Relaxed surfaces of LiGaZnSi3S3 (C2/m)

Miller indices refer to the conventional cell with roughly a = 60.2 Å, b = 3.8 Å, c = 6.3 Å, beta = 95.6°. A slab's termination, or an adsorbate's site, needn't be the most stable one. Unless it was free, the lattice is the bulk crystal's, which may come from another functional.

A (31-2) slab (20 Ga, 20 Li, 60 S, 60 Si and 20 Zn atoms), relaxed in r2SCAN+rVV10:
180
Lattice="9.8381 0 0 3.2004 30.1139 0 0 0 28.1947" pbc="T T F"
S 3.201 20.657 7.562
Si 6.103 18.262 7.738
Si 3.789 18.653 8.061
Li 11.104 22.237 8.058
S 11.431 24.527 8.226
S 6.165 29.156 8.271
S 6.565 22.061 8.355
Li 2.721 1.331 8.53
S 0.913 2.939 8.712
S 6.558 4.578 8.919
Si 11.61 17.752 8.919
Si 9.464 18.921 9.041
Ga 4.608 21.742 8.978
Zn 8.857 4.178 9.219
Si 2.018 15.449 9.204
Si 6.102 16.343 9.156
Zn 9.86 25.702 9.27
Si 9.422 12.088 9.42
Ga 4.789 28.017 9.444
S 10.068 27.959 9.384
Si 6.908 11.94 9.53
Si 4.319 14.818 9.539
S 5.004 25.818 9.519
S 10 20.994 9.732
Li 7.954 28.924 9.895
Zn 2.964 24.814 9.983
Zn 1.757 4.466 10.106
S 4.926 8.06 10.06
Ga 6.551 9.614 10.108
Si 9.917 14.38 10.105
Si 5.399 18.452 10.052
Si 4.803 12.606 10.183
Li 7.978 22.357 10.155
S 4.629 1.526 10.324
Ga 6.384 2.828 10.264
S 9.852 5.934 10.332
Si 8.028 15.838 10.549
Li 0.317 1.429 10.567
Li 10.421 8.181 10.636
Si 2.864 11.345 10.625
Zn 5.681 5.927 10.749
S 8.384 24.663 10.684
Si 3.206 17.935 10.799
S 3.486 22.514 10.824
S 3.386 29.129 10.804
Si 8.796 17.988 11.125
Ga 11.274 27.979 11.231
Zn 6.491 25.841 11.338
S 8.247 2.64 11.422
S 3.556 4.825 11.426
S 8.392 9.189 11.367
Si 3.556 15.761 11.52
Ga 11.437 21.262 11.48
Si 8.709 11.38 11.568
Ga 3.725 9.394 11.733
Si 6.82 19.074 11.799
S 6.988 28.051 11.927
Si 6.599 12.499 12.035
Si 1.575 14.611 12.037
S 11.889 25.842 11.962
Ga 3.851 2.615 12.221
Zn 8.82 4.883 12.168
S 7.076 21.205 12.15
Zn 9.839 24.771 12.41
Si 7.19 14.747 12.488
Si 2.263 19.207 12.495
S 1.829 1.703 12.632
S 1.975 8.069 12.584
Si 2.276 12.47 12.619
Li 5.074 29.301 12.591
S 6.869 5.926 12.684
Li 5.064 22.431 12.666
Si 10.172 17.999 13.038
S 10.389 22.588 13.137
S 5.482 24.707 13.116
S 10.399 29.051 13.085
Si 5.22 15.844 13.167
Li 7.329 1.38 13.273
Zn 2.579 5.907 13.326
Li 7.337 8.146 13.271
Si 10.154 11.495 13.43
S 5.262 9.388 13.505
Ga 8.437 28.027 13.611
Si 5.802 18.079 13.676
Zn 3.633 25.919 13.747
S 5.378 2.589 13.822
Si 10.651 15.86 13.836
S 0.549 4.837 13.888
Si 5.645 11.474 13.941
Ga 8.572 21.342 13.918
Ga 10.738 9.343 14.277
Si 3.827 19.211 14.254
S 8.923 25.848 14.307
Zn 5.839 4.767 14.447
Si 8.658 14.826 14.359
S 4.093 28.096 14.372
Si 3.67 12.607 14.518
Ga 1.035 2.658 14.584
S 4.209 21.298 14.69
Si 9.156 19.191 14.765
Li 11.973 22.539 14.924
Zn 6.893 24.779 14.869
Li 11.981 29.305 14.922
Si 4.251 14.841 15.028
S 8.91 1.635 15.11
S 3.99 5.978 15.079
S 8.921 8.097 15.058
Si 9.138 12.687 15.157
Li 4.408 8.255 15.529
S 12.441 24.76 15.511
Li 4.398 1.385 15.604
Si 7.196 18.216 15.576
S 7.496 22.616 15.611
S 7.642 28.982 15.563
Si 7.209 11.478 15.7
Si 2.281 15.939 15.707
Zn 9.471 5.915 15.784
S 2.395 9.48 16.044
Zn 10.489 25.803 16.027
Ga 5.62 28.071 15.974
S 7.421 4.844 16.233
Si 7.897 16.074 16.158
Si 2.873 18.187 16.159
S 2.483 2.635 16.268
Si 2.651 11.611 16.396
Ga 5.747 21.291 16.461
Si 10.6 19.306 16.626
Ga 7.872 9.424 16.715
Si 5.916 14.924 16.675
S 10.917 21.497 16.828
S 5.916 25.861 16.768
S 11.062 28.046 16.773
Zn 2.98 4.845 16.857
Ga 8.036 2.707 16.964
Si 10.513 12.698 17.07
S 6.085 1.557 17.39
S 5.985 8.172 17.371
Si 6.266 12.751 17.396
Zn 3.791 24.758 17.445
S 1.088 6.023 17.511
Si 11.281 14.848 17.646
Si 6.607 19.341 17.57
Li 8.888 22.505 17.558
Li 9.154 29.256 17.628
S 9.457 24.751 17.863
Ga 3.088 27.858 17.931
S 4.843 29.159 17.87
Li 1.494 8.329 18.04
Si 4.668 18.08 18.012
Si 4.073 12.234 18.143
Si 9.393 16.305 18.089
Ga 2.921 21.072 18.087
S 4.545 22.626 18.134
Zn 7.714 26.219 18.089
Zn 6.508 5.872 18.212
Li 1.517 1.762 18.3
S 9.31 9.691 18.463
S 4.467 4.868 18.676
Si 5.152 15.868 18.655
Si 2.563 18.746 18.664
Ga 4.682 2.669 18.751
S 9.242 2.727 18.811
Si 9.888 18.597 18.775
Zn 9.449 4.983 18.924
Si 3.369 14.343 19.039
Si 7.453 15.236 18.99
Zn 10.453 26.507 18.975
Ga 4.864 8.943 19.217
Si 9.845 11.765 19.153
Si 7.7 12.934 19.276
S 2.914 26.108 19.276
S 8.558 27.747 19.483
Li 6.75 29.355 19.664
S 2.906 8.625 19.84
S 3.306 1.529 19.924
S 7.879 6.158 19.969
Li 8.205 8.449 20.137
Si 5.683 12.033 20.134
Si 3.368 12.423 20.457
S 6.27 10.029 20.632

A (51-1) slab (16 Ga, 16 Li, 48 S, 48 Si and 16 Zn atoms), relaxed in r2SCAN+rVV10 with the first 54 atoms held:
144
Lattice="7.3426 0 0 -0.5781 30.7464 0 0 0 27.0183" pbc="T T F"
S 0.228 22.351 11.247
Li 2.402 29.11 11.174
Ga 5.928 27.921 11.332
S 5.763 5.315 11.433
Li 6.388 7.549 11.352
S 2.032 4.208 11.627
S 4.065 21.079 11.614
Si 3.53 18.979 11.723
Si 1.497 12.216 11.884
Si -0.128 17.869 11.962
Si 5.181 11.107 12.122
S 4.646 9.007 12.232
S 6.679 25.878 12.218
S 2.948 24.77 12.412
Ga 2.783 2.165 12.514
Li 2.323 22.536 12.494
S 1.14 7.735 12.598
Li 6.309 0.976 12.672
Si 0.537 15.793 12.802
Ga 6.065 21.417 12.77
Si 4.21 14.698 13.032
Si 3.516 12.446 13.074
S 5.687 29.308 13.148
Si -0.141 11.363 13.309
Zn 1.413 26.192 13.427
S 2.07 28.373 13.376
Zn 1.872 5.597 13.492
Zn 4.893 25.149 13.526
S 4.695 2.374 13.643
Zn 5.352 4.555 13.592
Si 6.905 19.384 13.709
S 1.077 1.438 13.871
Si 3.249 18.3 13.944
Si 2.554 16.048 13.987
Ga 0.7 9.33 14.248
Si 6.228 14.953 14.216
Li 0.455 29.77 14.346
S 5.624 23.011 14.42
Li 4.442 8.21 14.525
Ga 3.981 28.581 14.505
S 3.816 5.976 14.606
S 0.085 4.869 14.8
S 2.118 21.74 14.786
Si 1.584 19.639 14.896
Si 6.893 12.877 15.056
Si 5.268 18.53 15.135
Si 3.234 11.768 15.295
S 2.7 9.667 15.405
S 4.733 26.538 15.391
S 1.002 25.431 15.585
Ga 0.837 2.826 15.686
Li 0.376 23.197 15.667
Li 4.363 1.637 15.845
S 6.536 8.396 15.771
S 6.271 27.353 6.885
Si 6.554 16.758 7.393
Si 3.251 13.683 7.48
S 3.907 0.067 7.719
Zn 5.814 4.205 8.037
S 2.38 20.742 7.994
Si 5.285 14.886 8.092
Li 4.94 29.205 8.059
S 0.526 4.626 8.203
Si 2.922 18.676 8.192
S 6.072 20.416 8.256
Zn 5.036 26.158 8.277
Li 0.824 6.92 8.382
S 3.81 3.59 8.469
Ga 4.301 9.169 8.523
Si -0.07 10.676 8.544
Si 5.291 18.402 8.521
Si 1.378 17 8.634
Ga 0.358 27.153 8.554
Si 3.619 11.578 8.805
S 6.467 8.554 8.921
S 1.283 25.191 8.943
Li 1.585 0.628 8.966
Li 4.3 21.734 9.199
S 4.865 24.148 9.187
Ga 4.605 1.465 9.273
S 3.054 7.295 9.386
Si 2.564 15.04 9.396
Ga 0.582 20.57 9.598
Si 5.649 11.719 9.953
Si 6.187 13.964 9.981
S 4.092 27.619 9.99
S 0.242 28.82 9.995
Si 1.775 10.793 10.069
S 6.705 1.605 10.177
Zn 3.792 5.06 10.278
Zn 3.183 25.429 10.301
Zn -0.009 3.855 10.389
Zn 6.858 24.408 10.382
Si 1.517 18.6 10.523
Si 4.467 15.439 10.794
Si 5.2 17.668 10.77
S 3.057 0.741 10.863
Si 0.921 14.323 10.991
Ga 2.582 8.801 11.117
Ga 4.183 21.945 15.902
Si 5.844 16.424 16.027
Si 1.564 13.078 16.248
Si 2.297 15.307 16.224
S 3.708 30.006 16.156
Si 5.248 12.146 16.495
Zn -0.093 6.338 16.636
Zn 6.773 26.891 16.629
Zn 3.582 5.317 16.717
Zn 2.973 25.686 16.741
S 0.06 29.141 16.842
Si 4.989 19.953 16.949
S 6.523 1.927 17.023
S 2.673 3.127 17.028
Si 0.577 16.782 17.037
Si 1.116 19.027 17.066
Ga 6.183 10.177 17.42
Si 4.2 15.706 17.622
S 3.71 23.451 17.632
Ga 2.16 29.281 17.745
S 1.9 6.598 17.832
Li 2.465 9.013 17.819
S 5.482 5.555 18.076
S 0.297 22.192 18.097
Li 5.179 30.118 18.052
Si 3.146 19.168 18.213
Si 5.387 13.747 18.384
Ga 6.406 3.593 18.464
Si 1.474 12.344 18.497
Si 6.834 20.07 18.474
Ga 2.464 21.577 18.495
S 2.954 27.157 18.549
Li 5.941 23.826 18.636
Zn 1.728 4.589 18.742
S 0.692 10.33 18.762
Si 3.843 12.07 18.826
S 6.239 26.121 18.816
Si 1.479 15.86 18.926
Li 1.824 1.541 18.959
S 4.384 10.004 19.024
Zn 0.951 26.541 18.981
S 2.857 30.68 19.299
Si 3.514 17.063 19.538
Si 0.21 13.988 19.625
S 0.493 3.393 20.133
